Relaxed structures from a DFT study of H2O2 adsorbed on a free sheet of graphene

They can include metastable forms and reference structures, such as a clean host or a free molecule. Learned potentials proposed many of the starting structures, and made any amorphous part.

A slab (C50H2O2), relaxed in r2SCAN+rVV10 with the first atom held:
54
Lattice="12.2736 0 0 -6.1368 10.6293 0 0 0 17" pbc="T T F"
C 0 0 5.001
C 2.455 0 5.005
C 4.909 0 5.007
C 7.364 0 5.007
C 9.819 0 5.004
C 0 1.417 4.998
C 2.455 1.417 5.003
C 4.909 1.417 5.007
C 7.364 1.417 5.007
C 9.819 1.417 5.002
C -1.227 2.126 4.996
C 1.227 2.125 4.997
C 3.682 2.125 5.005
C 6.137 2.126 5.008
C 8.592 2.126 5.004
C -1.227 3.542 4.991
C 1.227 3.542 4.992
C 3.682 3.542 5.004
C 6.137 3.543 5.008
C 8.592 3.543 5.003
C -0.001 4.25 4.985
C -2.454 4.251 4.997
C 2.455 4.25 4.998
C 4.91 4.251 5.007
C 7.364 4.251 5.007
C -2.455 5.668 4.998
C -0.001 5.667 4.986
C 2.456 5.668 4.999
C 4.91 5.668 5.007
C 7.364 5.668 5.007
C -3.682 6.377 5.004
C -1.228 6.377 4.995
C 1.228 6.377 4.994
C 3.683 6.377 5.005
C 6.137 6.377 5.008
C -3.682 7.794 5.006
C -1.228 7.794 5.001
C 1.228 7.796 5.002
C 3.683 7.795 5.005
C 6.137 7.794 5.007
C -4.909 8.503 5.006
C -2.455 8.503 5.005
C 0 8.504 5.003
C 2.455 8.504 5.005
C 4.91 8.503 5.006
C -4.909 9.92 5.004
C -2.455 9.92 5.006
C 0 9.921 5.006
C 2.455 9.921 5.006
C 4.91 9.921 5.003
H 0.733 5.709 7.304
O -0.771 4.835 8.026
O 0.602 5.285 8.165
H -1.211 5.429 8.648

A slab (C50H2O2), relaxed in r2SCAN+rVV10 with the first atom held:
54
Lattice="12.2736 0 0 -6.1368 10.6293 0 0 0 17" pbc="T T F"
C 0 0 5.001
C 2.455 -0.001 4.984
C 4.91 -0.001 4.983
C 7.365 0 4.989
C 9.819 0 4.997
C 0.001 1.417 4.993
C 2.455 1.418 4.975
C 4.91 1.417 4.98
C 7.365 1.417 4.989
C 9.82 1.417 4.995
C -1.227 2.126 4.994
C 1.227 2.127 4.981
C 3.683 2.127 4.975
C 6.138 2.126 4.984
C 8.592 2.126 4.991
C -1.226 3.543 4.989
C 1.228 3.543 4.979
C 3.682 3.543 4.976
C 6.138 3.543 4.984
C 8.592 3.543 4.989
C -2.454 4.251 4.989
C 0.001 4.251 4.984
C 2.455 4.251 4.977
C 4.91 4.252 4.981
C 7.365 4.252 4.987
C -2.454 5.668 4.988
C 0.001 5.668 4.984
C 2.455 5.668 4.982
C 4.91 5.669 4.986
C 7.365 5.669 4.989
C -3.681 6.377 4.989
C -1.227 6.377 4.986
C 1.228 6.377 4.984
C 3.682 6.377 4.986
C 6.137 6.377 4.99
C -3.682 7.794 4.99
C -1.226 7.794 4.987
C 1.228 7.794 4.987
C 3.683 7.794 4.991
C 6.137 7.794 4.994
C -4.909 8.503 4.994
C -2.454 8.502 4.988
C 0.001 8.503 4.987
C 2.455 8.503 4.99
C 4.91 8.503 4.997
C -4.91 9.92 4.995
C -2.453 9.919 4.985
C 0.001 9.92 4.987
C 2.455 9.92 4.993
C 4.91 9.92 5
H 2.5 0.913 7.276
O 2.444 2.641 8.019
O 2.489 1.202 8.201
H 3.33 2.881 8.322

A slab (C50H2O2), relaxed in r2SCAN+rVV10 with the first atom held:
54
Lattice="12.2736 0 0 -6.1368 10.6293 0 0 0 17" pbc="T T F"
C 0 0 5.001
C 2.455 0 5.002
C 4.909 0 5.005
C 7.364 0 5.008
C 9.819 0 5.007
C 0 1.417 5.003
C 2.455 1.417 4.998
C 4.909 1.417 5.001
C 7.364 1.417 5.008
C 9.819 1.417 5.008
C -1.228 2.126 5.007
C 1.228 2.125 5
C 3.682 2.125 4.994
C 6.137 2.126 5.005
C 8.591 2.126 5.01
C -1.228 3.543 5.008
C 1.227 3.543 4.998
C 3.682 3.542 4.989
C 6.138 3.543 5.006
C 8.592 3.543 5.01
C -2.455 4.252 5.01
C -0.001 4.253 5.005
C 2.455 4.253 4.989
C 4.909 4.252 5
C 7.365 4.252 5.01
C -2.455 5.669 5.01
C 0 5.67 5.005
C 2.455 5.67 4.995
C 4.909 5.671 5.003
C 7.364 5.669 5.01
C -3.682 6.378 5.011
C -1.228 6.378 5.009
C 1.227 6.378 5.002
C 3.682 6.379 5
C 6.137 6.378 5.008
C -3.682 7.795 5.009
C -1.227 7.795 5.009
C 1.227 7.795 5.006
C 3.682 7.796 5.005
C 6.137 7.796 5.007
C -4.909 8.504 5.007
C -2.455 8.504 5.008
C 0 8.504 5.008
C 2.455 8.504 5.006
C 4.909 8.504 5.006
C -4.909 9.921 5.003
C -2.455 9.921 5.005
C 0 9.921 5.008
C 2.455 9.921 5.008
C 4.909 9.921 5.005
H 4.143 4.325 7.491
H 1.954 3.464 7.583
O 2.737 3.23 8.102
O 3.431 4.503 8.121

A slab (C50H2O2), relaxed in r2SCAN+rVV10 with the first atom held:
54
Lattice="12.2736 0 0 -6.1368 10.6293 0 0 0 17" pbc="T T F"
C 0 0 5.001
C 2.454 0 5.026
C 4.909 0 5.043
C 7.363 0.001 5.04
C 9.819 0.001 5.017
C 0 1.417 5.015
C 2.454 1.417 5.031
C 4.909 1.417 5.045
C 7.364 1.418 5.043
C 9.819 1.418 5.027
C -1.227 2.126 5.025
C 1.227 2.126 5.027
C 3.682 2.126 5.041
C 6.136 2.126 5.047
C 8.591 2.126 5.039
C -1.228 3.543 5.037
C 1.227 3.543 5.037
C 3.682 3.543 5.043
C 6.137 3.543 5.046
C 8.591 3.543 5.044
C -2.455 4.252 5.043
C 0 4.252 5.04
C 2.454 4.252 5.041
C 4.909 4.252 5.043
C 7.364 4.252 5.045
C -2.455 5.669 5.045
C -0.001 5.669 5.045
C 2.455 5.669 5.038
C 4.91 5.669 5.034
C 7.364 5.67 5.039
C -3.683 6.378 5.041
C -1.228 6.378 5.046
C 1.227 6.377 5.041
C 3.683 6.377 5.029
C 6.137 6.378 5.029
C -3.683 7.795 5.034
C -1.228 7.795 5.045
C 1.226 7.794 5.039
C 3.684 7.794 5.015
C 6.137 7.795 5.014
C -4.91 8.503 5.018
C -2.456 8.504 5.039
C -0.001 8.504 5.044
C 2.454 8.504 5.027
C 4.911 8.504 5.004
C -4.91 9.92 5.012
C -2.455 9.921 5.037
C 0 9.921 5.044
C 2.455 9.922 5.028
C 4.91 9.92 5.003
H 3.338 8.458 7.337
O 4.824 7.543 8.045
O 3.792 8.553 8.188
H 4.512 6.885 8.68
